Relaxed structures: Cmcm Ta3N5(001) on Cmcm InBr(111)

4 cells of Ta3N5(001) on 2 of InBr(111), with [100] along [11-2]; the film is strained by +2.7% and −0.9% in the plane and −0.5% along its normal. The learned potential PET-MAD placed the film on the substrate, for up to three pairs of terminations. DFT then relaxed up to 6 Å on each side of the interface, with the rest of the substrate held and the rest of the film rigid, and the same atoms of each slab alone.

The interface (32 Br, 32 In, 100 N and 60 Ta atoms), relaxed in r2SCAN+rVV10:
224
Lattice="4.8081 6.3134 0 -7.9751 6.3134 0 0 0 64" pbc="T T F"
In -0.895 5.521 7.701
In -2.479 11.835 7.701
Br -3.961 5.033 7.891
Br 2.43 5.033 7.891
Br -0.767 2.621 8.486
Br -2.35 8.935 8.486
In -5.613 8.527 8.632
In 0.779 8.527 8.632
In -4.048 6.339 10.698
In 2.343 6.339 10.698
Br -7.271 5.81 10.803
Br -0.88 5.81 10.803
Br -4.09 3.433 11.489
Br 2.302 3.433 11.489
In -0.879 2.876 11.611
In -2.463 9.19 11.611
In -7.313 7.157 13.873
In -0.921 7.157 13.873
Br -4.117 6.583 14.024
Br 2.275 6.583 14.024
Br -0.921 4.269 14.629
Br -2.505 10.583 14.629
In -4.117 3.695 14.779
In 2.275 3.695 14.779
In -4.088 7.966 16.965
In 2.303 7.966 16.965
Br 0.691 1.078 17.115
Br -0.892 7.392 17.115
Br -4.088 5.078 17.721
Br 2.303 5.078 17.721
In -0.893 4.504 17.871
In -2.476 10.817 17.871
In 0.72 2.461 20.057
In -0.864 8.775 20.057
Br -4.06 8.2 20.207
Br 2.332 8.2 20.207
Br -7.255 5.887 20.812
Br -0.864 5.887 20.812
In -4.06 5.313 20.962
In 2.332 5.313 20.962
In -2.447 3.27 23.148
In -4.031 9.584 23.148
Br 0.749 2.696 23.299
Br -0.835 9.009 23.299
Br -4.031 6.696 23.904
Br 2.361 6.696 23.904
In -7.227 6.121 24.054
In -0.835 6.121 24.054
In 0.741 4.006 26.139
Br -2.506 3.529 26.232
In -0.991 10.313 26.152
Br -4.15 9.786 26.305
Br 0.598 1.13 26.747
Br -0.993 7.548 26.93
In -3.993 6.792 27.005
In 2.413 6.992 27.09
Br -0.122 5.267 29.608
Br -2.275 10.848 29.576
Br -3.4 2.961 29.694
Br -5.606 8.391 29.703
In -0.557 1.161 30.259
In -3.263 6.011 30.278
In 2.42 4.935 30.614
In -1.31 8.447 30.583
N -1.993 4.848 32.17
N -7.105 6.513 32.16
Ta -2.718 2.928 32.266
Ta -0.273 6.024 32.274
Ta -5.452 7.72 32.264
N 0.533 7.875 32.297
N -4.552 9.594 32.304
Ta -2.976 10.852 32.273
N -1.265 1.874 32.647
N -1.573 9.703 32.637
N 1.176 4.939 32.656
N -4.08 6.568 32.656
Ta -0.069 0.895 33.909
Ta -2.889 5.578 33.919
N -3.545 3.579 33.997
Ta 2.393 4.012 33.972
N -1.147 6.702 33.994
N -6.299 8.36 33.993
Ta -0.441 8.695 33.968
N -3.855 11.532 33.992
N -1.246 1.778 35.343
N 1.171 4.941 35.34
N -4.041 6.502 35.346
N -1.636 9.652 35.337
N -1.924 4.847 35.789
N -7.095 6.452 35.79
N 0.481 8.002 35.791
N -4.688 9.607 35.79
Ta -2.68 2.944 35.957
Ta -0.287 6.082 35.957
Ta -5.468 7.677 35.958
Ta -3.045 10.854 35.957
Ta -0.543 1.212 37.167
Ta 1.861 4.368 37.167
Ta -3.329 5.947 37.167
Ta -0.925 9.103 37.167
N 1.105 2.451 37.296
N -4.085 4.03 37.296
N 3.509 5.608 37.296
N -1.681 7.187 37.296
N -1.968 2.393 37.767
N 0.436 5.55 37.767
N -4.754 7.128 37.767
N -2.35 10.285 37.767
N 0.296 0.569 39.102
Ta -3.193 3.328 39.101
N 2.7 3.726 39.102
N -2.49 5.304 39.102
Ta -0.789 6.484 39.101
Ta -5.978 8.063 39.101
N -0.085 8.461 39.102
Ta -3.574 11.219 39.101
N -1.968 2.393 40.436
N 0.436 5.55 40.436
N -4.754 7.128 40.436
N -2.35 10.285 40.436
N 1.105 2.452 40.904
N -4.085 4.031 40.904
N 3.509 5.609 40.904
N -1.681 7.187 40.904
Ta -0.541 1.216 41.033
Ta 1.863 4.372 41.033
Ta -3.327 5.951 41.033
Ta -0.923 9.107 41.033
Ta -2.675 2.934 42.279
Ta -0.271 6.091 42.279
Ta -5.46 7.669 42.279
Ta -3.057 10.826 42.279
N -1.911 4.855 42.408
N -7.1 6.434 42.408
N 0.493 8.012 42.408
N -4.696 9.59 42.408
N -1.24 1.769 42.876
N 1.164 4.926 42.876
N -4.025 6.504 42.876
N -1.621 9.661 42.876
Ta -0.017 0.83 44.209
N -3.511 3.589 44.21
Ta 2.387 3.987 44.209
Ta -2.802 5.565 44.209
N -1.107 6.746 44.21
N -6.297 8.324 44.21
Ta -0.398 8.722 44.209
N -3.893 11.481 44.21
N -1.251 1.756 45.545
N 1.153 4.913 45.545
N -4.036 6.492 45.545
N -1.632 9.648 45.545
N -1.909 4.856 46.011
N -7.099 6.434 46.011
N 0.495 8.013 46.011
N -4.695 9.591 46.011
Ta -2.672 2.938 46.141
Ta -0.268 6.095 46.141
Ta -5.457 7.673 46.141
Ta -3.053 10.83 46.141
Ta -0.543 1.212 47.384
Ta 1.861 4.368 47.384
Ta -3.329 5.947 47.384
Ta -0.925 9.103 47.384
N 1.105 2.451 47.514
N -4.085 4.03 47.514
N 3.509 5.608 47.514
N -1.681 7.187 47.514
N -1.968 2.393 47.984
N 0.436 5.55 47.984
N -4.754 7.128 47.984
N -2.35 10.285 47.984
N 0.296 0.569 49.319
Ta -3.193 3.328 49.318
N 2.7 3.726 49.319
N -2.49 5.304 49.319
Ta -0.789 6.484 49.318
Ta -5.978 8.063 49.318
N -0.085 8.461 49.319
Ta -3.574 11.219 49.318
N -1.968 2.393 50.653
N 0.436 5.55 50.653
N -4.754 7.128 50.653
N -2.35 10.285 50.653
N 1.105 2.452 51.121
N -4.085 4.031 51.121
N 3.509 5.609 51.121
N -1.681 7.187 51.121
Ta -0.541 1.216 51.25
Ta 1.863 4.372 51.25
Ta -3.327 5.951 51.25
Ta -0.923 9.107 51.25
Ta -2.676 2.938 52.474
Ta -0.272 6.094 52.474
Ta -5.462 7.673 52.474
Ta -3.058 10.829 52.474
N -1.932 4.875 52.659
N -7.122 6.453 52.659
N 0.472 8.031 52.659
N -4.718 9.61 52.659
N -1.251 1.781 53.064
N 1.153 4.938 53.064
N -4.037 6.516 53.064
N -1.633 9.673 53.064
N -3.562 3.633 54.443
N -1.158 6.79 54.443
N -6.348 8.368 54.443
N -3.944 11.525 54.443
Ta -0.112 0.889 54.555
Ta 2.292 4.046 54.555
Ta -2.897 5.624 54.555
Ta -0.493 8.781 54.555
N -1.352 1.913 55.647
N 1.052 5.069 55.647
N -4.138 6.648 55.647
N -1.733 9.805 55.647
Ta -2.733 2.991 56.109
Ta -0.329 6.147 56.109
Ta -5.519 7.726 56.109
Ta -3.115 10.883 56.109
N -1.945 4.882 56.339
N -7.134 6.46 56.339
N 0.46 8.039 56.339
N -4.73 9.617 56.339

The strained slab of Cmcm Ta3N5(001) alone (100 N and 60 Ta atoms), relaxed in r2SCAN+rVV10:
160
Lattice="4.8081 6.3134 0 -7.9751 6.3134 0 0 0 38.4" pbc="T T F"
N -1.928 4.872 7.11
N -7.117 6.45 7.11
N 0.476 8.029 7.11
N -4.713 9.607 7.11
Ta -2.727 2.986 7.299
Ta -0.323 6.143 7.299
Ta -5.513 7.721 7.299
Ta -3.109 10.878 7.299
N -1.327 1.897 7.719
N 1.077 5.053 7.719
N -4.112 6.632 7.718
N -1.708 9.789 7.718
Ta -0.128 0.901 8.878
Ta 2.276 4.058 8.878
Ta -2.913 5.636 8.878
Ta -0.509 8.793 8.878
N -3.552 3.621 8.961
N -1.148 6.778 8.961
N -6.338 8.356 8.961
N -3.934 11.513 8.961
N -1.249 1.773 10.349
N 1.155 4.929 10.349
N -4.035 6.508 10.349
N -1.631 9.664 10.349
N -1.92 4.863 10.758
N -7.109 6.441 10.758
N 0.484 8.02 10.758
N -4.705 9.598 10.758
Ta -2.687 2.949 10.954
Ta -0.283 6.105 10.954
Ta -5.473 7.684 10.954
Ta -3.069 10.841 10.954
Ta -0.54 1.208 12.158
Ta 1.864 4.365 12.158
Ta -3.326 5.943 12.158
Ta -0.922 9.1 12.158
N 1.107 2.448 12.288
N -4.082 4.027 12.288
N 3.511 5.605 12.288
N -1.678 7.183 12.288
N -1.965 2.39 12.758
N 0.439 5.546 12.758
N -4.751 7.125 12.758
N -2.347 10.281 12.758
N 0.299 0.566 14.093
Ta -3.19 3.324 14.092
N 2.703 3.722 14.093
N -2.487 5.301 14.093
Ta -0.786 6.481 14.092
Ta -5.975 8.059 14.092
N -0.083 8.457 14.093
Ta -3.571 11.216 14.092
N -1.966 2.39 15.427
N 0.438 5.546 15.427
N -4.751 7.125 15.427
N -2.347 10.281 15.427
N 1.108 2.449 15.895
N -4.082 4.027 15.895
N 3.512 5.606 15.895
N -1.678 7.184 15.895
Ta -0.538 1.212 16.024
Ta 1.866 4.369 16.024
Ta -3.324 5.947 16.024
Ta -0.92 9.104 16.024
Ta -2.672 2.931 17.27
Ta -0.268 6.087 17.27
Ta -5.458 7.666 17.27
Ta -3.054 10.822 17.27
N -1.908 4.852 17.4
N -7.098 6.431 17.4
N 0.496 8.009 17.4
N -4.694 9.587 17.4
N -1.237 1.766 17.867
N 1.167 4.923 17.867
N -4.023 6.501 17.867
N -1.619 9.658 17.867
Ta -0.014 0.827 19.2
N -3.509 3.586 19.201
Ta 2.39 3.984 19.2
Ta -2.8 5.562 19.2
N -1.104 6.743 19.201
N -6.294 8.321 19.201
Ta -0.395 8.719 19.2
N -3.89 11.478 19.201
N -1.248 1.753 20.537
N 1.156 4.91 20.537
N -4.034 6.488 20.537
N -1.63 9.645 20.537
N -1.907 4.853 21.002
N -7.096 6.431 21.002
N 0.497 8.009 21.002
N -4.692 9.588 21.002
Ta -2.669 2.935 21.132
Ta -0.265 6.091 21.132
Ta -5.454 7.67 21.132
Ta -3.05 10.826 21.132
Ta -0.54 1.208 22.375
Ta 1.864 4.365 22.375
Ta -3.326 5.943 22.375
Ta -0.922 9.1 22.375
N 1.107 2.448 22.505
N -4.082 4.027 22.505
N 3.511 5.605 22.505
N -1.678 7.183 22.505
N -1.965 2.39 22.976
N 0.439 5.546 22.976
N -4.751 7.125 22.976
N -2.347 10.281 22.976
N 0.299 0.566 24.311
Ta -3.19 3.324 24.309
N 2.703 3.722 24.311
N -2.487 5.301 24.311
Ta -0.786 6.481 24.309
Ta -5.975 8.059 24.309
N -0.083 8.457 24.311
Ta -3.571 11.216 24.309
N -1.966 2.39 25.644
N 0.438 5.546 25.644
N -4.751 7.125 25.644
N -2.347 10.281 25.644
N 1.108 2.449 26.113
N -4.082 4.027 26.113
N 3.512 5.606 26.113
N -1.678 7.184 26.113
Ta -0.538 1.212 26.241
Ta 1.866 4.369 26.241
Ta -3.324 5.947 26.241
Ta -0.92 9.104 26.241
Ta -2.673 2.934 27.466
Ta -0.269 6.091 27.466
Ta -5.459 7.669 27.466
Ta -3.055 10.826 27.466
N -1.929 4.872 27.651
N -7.119 6.45 27.651
N 0.475 8.028 27.651
N -4.715 9.607 27.651
N -1.249 1.778 28.055
N 1.155 4.934 28.055
N -4.034 6.513 28.055
N -1.63 9.669 28.055
N -3.56 3.63 29.434
N -1.155 6.787 29.434
N -6.345 8.365 29.434
N -3.941 11.522 29.434
Ta -0.109 0.886 29.546
Ta 2.295 4.042 29.546
Ta -2.895 5.621 29.546
Ta -0.491 8.778 29.546
N -1.349 1.91 30.639
N 1.055 5.066 30.639
N -4.135 6.645 30.639
N -1.731 9.801 30.639
Ta -2.731 2.988 31.101
Ta -0.326 6.144 31.101
Ta -5.516 7.723 31.101
Ta -3.112 10.879 31.101
N -1.942 4.879 31.33
N -7.131 6.457 31.33
N 0.462 8.035 31.33
N -4.727 9.614 31.33
